Relaxed point defects in NaGeB3 (Cmcm)

Each is one defect in a periodic cell, named by the atoms that it adds and removes. Nearby atoms may have rearranged, and its site needn't be the most stable one. Unless it was free, the lattice is the bulk crystal's, which may come from another functional.

One interstitial H atom (B60Ge20HNa20, charge +1), relaxed in r2SCAN+rVV10:
101
Lattice="0 0 -10.1529 0 11.633 0 10.4842 5.8165 0" pbc="T T T"
Ge 2.109 2.172 -10.129
Na 6.282 5.804 -10.147
Ge 0.004 7.968 -10.142
Ge 4.203 7.974 -10.143
Ge 8.383 7.988 -10.128
Na 0.004 11.611 -10.106
Na 4.209 11.621 -10.147
Ge 6.29 13.791 -10.143
B 0.004 4.914 -8.486
B 4.195 4.921 -8.487
B 8.389 4.919 -8.487
B 0.006 6.655 -8.489
B 4.194 6.662 -8.49
B 8.39 6.659 -8.49
B 2.103 10.735 -8.488
B 6.297 10.738 -8.487
B 2.104 12.475 -8.491
B 6.301 12.48 -8.489
Na 0.005 2.428 -7.621
Na 4.215 2.438 -7.624
B 1.257 5.767 -7.625
B 2.943 5.772 -7.625
B 5.448 5.774 -7.626
B 7.135 5.773 -7.626
B 9.643 5.771 -7.626
Na 2.101 8.245 -7.624
Na 6.282 8.253 -7.621
B 0.85 11.589 -7.627
B 3.357 11.588 -7.627
B 5.045 11.593 -7.626
B 7.55 11.588 -7.625
B 9.235 11.586 -7.625
Na 8.396 14.064 -7.627
B 0.003 4.919 -6.753
B 4.194 4.925 -6.754
B 8.387 4.923 -6.755
B 0.004 6.66 -6.771
B 4.193 6.666 -6.772
B 8.389 6.663 -6.772
B 2.103 10.739 -6.756
B 6.295 10.743 -6.754
B 2.103 12.48 -6.773
B 6.299 12.484 -6.771
Ge 2.11 2.168 -5.131
Ge 0.002 3.652 -5.052
Ge 4.202 3.655 -5.059
Na 2.105 5.808 -5.085
Na 6.282 5.804 -5.103
Ge 0.004 7.965 -5.116
Ge 4.206 7.969 -5.115
Ge 8.382 7.984 -5.13
Ge 2.102 9.459 -5.066
Ge 6.29 9.473 -5.059
Na 0.004 11.601 -5.146
Na 4.209 11.625 -5.103
Na 8.387 11.627 -5.086
Ge 6.289 13.786 -5.113
Ge 8.39 15.276 -5.066
B 0.004 4.956 -3.398
B 4.196 4.955 -3.402
B 8.396 4.966 -3.423
B 0.005 6.696 -3.419
B 4.208 6.696 -3.418
B 8.347 6.71 -3.435
B 2.095 10.783 -3.423
B 6.295 10.772 -3.402
B 2.145 12.527 -3.435
B 6.286 12.513 -3.419
H 0.003 0.982 -2.626
Na 2.131 3.398 -2.545
B 5.451 5.83 -2.546
B 7.136 5.845 -2.547
B 1.258 5.852 -2.546
B 2.949 5.854 -2.545
B 9.583 5.87 -2.549
Na 0.001 9.161 -2.546
Na 4.211 9.178 -2.545
Na 8.358 9.214 -2.545
B 5.041 11.649 -2.545
B 0.909 11.688 -2.548
B 3.356 11.66 -2.548
B 7.542 11.669 -2.546
B 9.233 11.67 -2.545
Na 6.28 14.992 -2.544
B 0.002 4.96 -1.683
B 4.196 4.959 -1.679
B 8.401 4.971 -1.662
B 0.004 6.7 -1.683
B 4.206 6.701 -1.683
B 8.345 6.715 -1.669
B 2.089 10.788 -1.662
B 6.293 10.776 -1.679
B 2.146 12.532 -1.668
B 6.286 12.518 -1.683
Ge 0 3.647 -0.032
Ge 4.2 3.65 -0.027
Na 2.105 5.807 -0.005
Ge 2.094 9.456 -0.022
Ge 6.289 9.467 -0.026
Na 8.387 11.626 -0.006
Ge 8.394 15.272 -0.022

One interstitial H atom (B60Ge20HNa20, charge -1), loosely relaxed in r2SCAN+rVV10:
101
Lattice="0 0 -10.1529 0 11.633 0 10.4842 5.8165 0" pbc="T T T"
Na 4.213 11.714 -10.151
Ge 2.065 2.188 -10.127
Na 2.111 5.3 -10.113
Na 6.294 5.789 -10.145
Na 10.449 5.803 -10.147
Ge 0.445 7.763 -10.105
Ge 4.167 7.983 -10.122
Ge 8.348 7.987 -10.124
Na 8.427 11.784 -10.145
Ge 6.317 13.834 -10.119
H 1.965 7.147 -9.955
B 4.202 4.917 -8.467
B 8.352 4.935 -8.494
B 4.175 6.655 -8.47
B 8.366 6.672 -8.473
B 2.107 10.79 -8.475
B 6.288 10.76 -8.473
B 2.085 12.52 -8.469
B 6.293 12.501 -8.474
B 0.015 6.625 -8.425
B 10.461 10.715 -8.443
Na 2.095 8.229 -7.658
Na 8.472 14.087 -7.664
Na 4.201 2.452 -7.606
B 1.243 5.708 -7.568
B 2.933 5.739 -7.595
B 5.44 5.782 -7.598
B 7.124 5.793 -7.598
B 9.624 5.782 -7.619
Na 10.456 8.249 -7.601
Na 6.263 8.264 -7.62
B 0.835 11.613 -7.613
B 3.343 11.635 -7.602
B 5.034 11.623 -7.607
B 7.536 11.611 -7.598
B 9.221 11.587 -7.577
B 8.38 4.934 -6.75
B 4.173 6.663 -6.753
B 8.375 6.68 -6.755
B 2.081 12.516 -6.753
B 6.29 12.505 -6.752
B 4.204 4.923 -6.727
B 0.009 6.642 -6.723
B 10.45 10.715 -6.704
B 2.092 10.769 -6.744
B 6.275 10.761 -6.739
Ge 2.079 2.181 -5.102
Na 2.094 5.782 -5.065
Na 6.286 5.826 -5.07
Na 10.467 5.819 -5.072
Ge 0.015 7.972 -5.076
Ge 4.176 7.975 -5.093
Ge 8.375 7.979 -5.101
Na 8.376 11.647 -5.062
Na 4.189 11.658 -5.071
Ge 6.299 13.804 -5.097
Ge 4.198 3.656 -5.037
Ge 2.092 9.488 -5.047
Ge 6.278 9.486 -5.042
Ge 10.444 9.456 -5.031
Ge 8.384 15.298 -5.045
B 4.205 4.959 -3.383
B 8.377 4.981 -3.383
B 0.022 6.684 -3.392
B 4.167 6.7 -3.394
B 8.376 6.725 -3.41
B 2.089 10.802 -3.388
B 6.285 10.798 -3.38
B 10.46 10.753 -3.388
B 2.081 12.545 -3.413
B 6.293 12.54 -3.4
Na 2.11 3.361 -2.551
B 1.253 5.779 -2.546
B 2.936 5.814 -2.524
B 5.437 5.871 -2.535
B 7.121 5.89 -2.546
B 9.621 5.868 -2.533
Na 4.187 9.211 -2.513
Na 8.349 9.209 -2.527
B 0.83 11.69 -2.536
B 3.342 11.711 -2.545
B 5.034 11.7 -2.534
B 7.541 11.696 -2.526
B 9.234 11.68 -2.522
Na 6.318 15.031 -2.52
Na 10.408 14.996 -2.417
B 4.207 4.96 -1.661
B 8.345 4.995 -1.658
B 0.055 6.66 -1.672
B 4.167 6.702 -1.662
B 8.367 6.73 -1.677
B 2.099 10.839 -1.672
B 6.287 10.807 -1.661
B 10.464 10.751 -1.669
B 6.284 12.546 -1.662
B 2.08 12.565 -1.683
Ge 4.235 3.609 -0.017
Ge 10.401 9.438 -0.006
Ge 6.279 9.482 -0.017
Ge 2.164 9.58 -0.023
Ge 8.401 15.259 -0.037

One interstitial H atom (B60Ge20HNa20, atomic moments summing to 0.5 μB), relaxed in r2SCAN+rVV10:
101
Lattice="0 0 -10.1529 0 11.633 0 10.4842 5.8165 0" pbc="T T T"
Ge 2.095 2.166 -10.121
Na 6.297 5.801 -10.143
Na 2.07 5.883 -10.149
Ge 4.308 7.954 -10.125
Ge 8.423 7.954 -10.121
H 1.081 8.684 -10.14
Na 8.331 11.437 -10.129
Na 0.038 11.542 -10.139
Ge 10.1 13.611 -10.122
Ge 6.287 13.791 -10.119
B 4.191 4.922 -8.469
B 8.383 4.897 -8.458
B 8.401 6.638 -8.469
B 4.208 6.663 -8.468
B 6.279 10.722 -8.46
B 10.482 10.691 -8.455
B 2.189 10.771 -8.462
B 10.401 12.418 -8.463
B 2.112 12.5 -8.458
B 6.312 12.464 -8.462
Na 1.994 8.266 -7.671
Na 4.226 2.448 -7.6
B 9.656 5.741 -7.614
B 1.24 5.772 -7.621
B 2.935 5.789 -7.619
B 5.447 5.766 -7.597
B 7.142 5.762 -7.595
Na 6.317 8.236 -7.602
Na 10.482 8.226 -7.603
B 7.542 11.546 -7.586
B 9.219 11.515 -7.57
B 0.868 11.568 -7.62
B 3.372 11.64 -7.574
B 5.048 11.607 -7.59
Na 8.38 14.033 -7.581
B 8.408 6.645 -6.75
B 4.191 6.67 -6.753
B 0.017 4.888 -6.724
B 4.179 4.928 -6.735
B 8.396 4.906 -6.727
B 2.129 10.748 -6.732
B 6.273 10.726 -6.725
B 10.464 12.45 -6.747
B 2.096 12.492 -6.741
B 6.311 12.469 -6.742
Ge 2.082 2.154 -5.092
Na 2.095 5.824 -5.069
Na 6.296 5.802 -5.067
Ge 4.2 7.966 -5.099
Ge 8.412 7.954 -5.093
Na 0.017 11.597 -5.064
Na 4.205 11.646 -5.067
Na 8.387 11.587 -5.066
Ge 6.31 13.785 -5.094
Ge 10.47 13.772 -5.089
Ge 0.026 3.632 -5.037
Ge 4.185 3.646 -5.037
Ge 6.288 9.45 -5.035
Ge 2.115 9.46 -5.041
Ge 8.396 15.271 -5.03
B 0.016 4.925 -3.389
B 8.403 4.933 -3.376
B 4.187 4.958 -3.38
B 4.199 6.698 -3.403
B 8.415 6.674 -3.395
B 2.131 10.783 -3.383
B 6.283 10.765 -3.387
B 2.096 12.527 -3.406
B 6.32 12.508 -3.404
B 10.466 12.487 -3.397
B 9.224 11.593 -2.556
B 3.376 11.716 -2.558
Na 2.112 3.377 -2.532
B 5.453 5.841 -2.536
B 7.147 5.837 -2.532
B 9.66 5.815 -2.512
B 1.242 5.851 -2.51
B 2.939 5.863 -2.515
Na 0.103 9.154 -2.46
Na 4.22 9.196 -2.545
Na 8.369 9.152 -2.535
B 0.87 11.647 -2.509
B 7.548 11.627 -2.541
B 5.054 11.686 -2.541
Na 6.274 14.998 -2.533
B 0 4.918 -1.672
B 8.387 4.94 -1.661
B 4.194 4.965 -1.661
B 4.212 6.706 -1.672
B 8.404 6.681 -1.66
B 2.191 10.813 -1.667
B 6.285 10.77 -1.667
B 2.114 12.542 -1.675
B 6.318 12.512 -1.67
B 10.405 12.463 -1.668
Ge 0.013 3.62 -0.01
Ge 4.18 3.649 -0.01
Ge 6.314 9.444 -0.012
Ge 2.494 9.622 -0.007
Na 4.267 11.795 -0.001
Ge 8.297 15.282 -0.002
